Relaxed crystal structures

CsVF3 (P63/mmc), relaxed in r2SCAN+U:
{"group": "P6_3/mmc", "cell": {"a": 6.195, "c": 10.093}, "sites": [["Cs", "2a", 0, 0, 0], ["Cs", "2c", "1/3", "2/3", 0.25], ["V", "4f", "1/3", "2/3", 0.612], ["F", "6g", 0.5, 0, 0], ["F", "6h", 0.812, 0.624, 0.25]]}
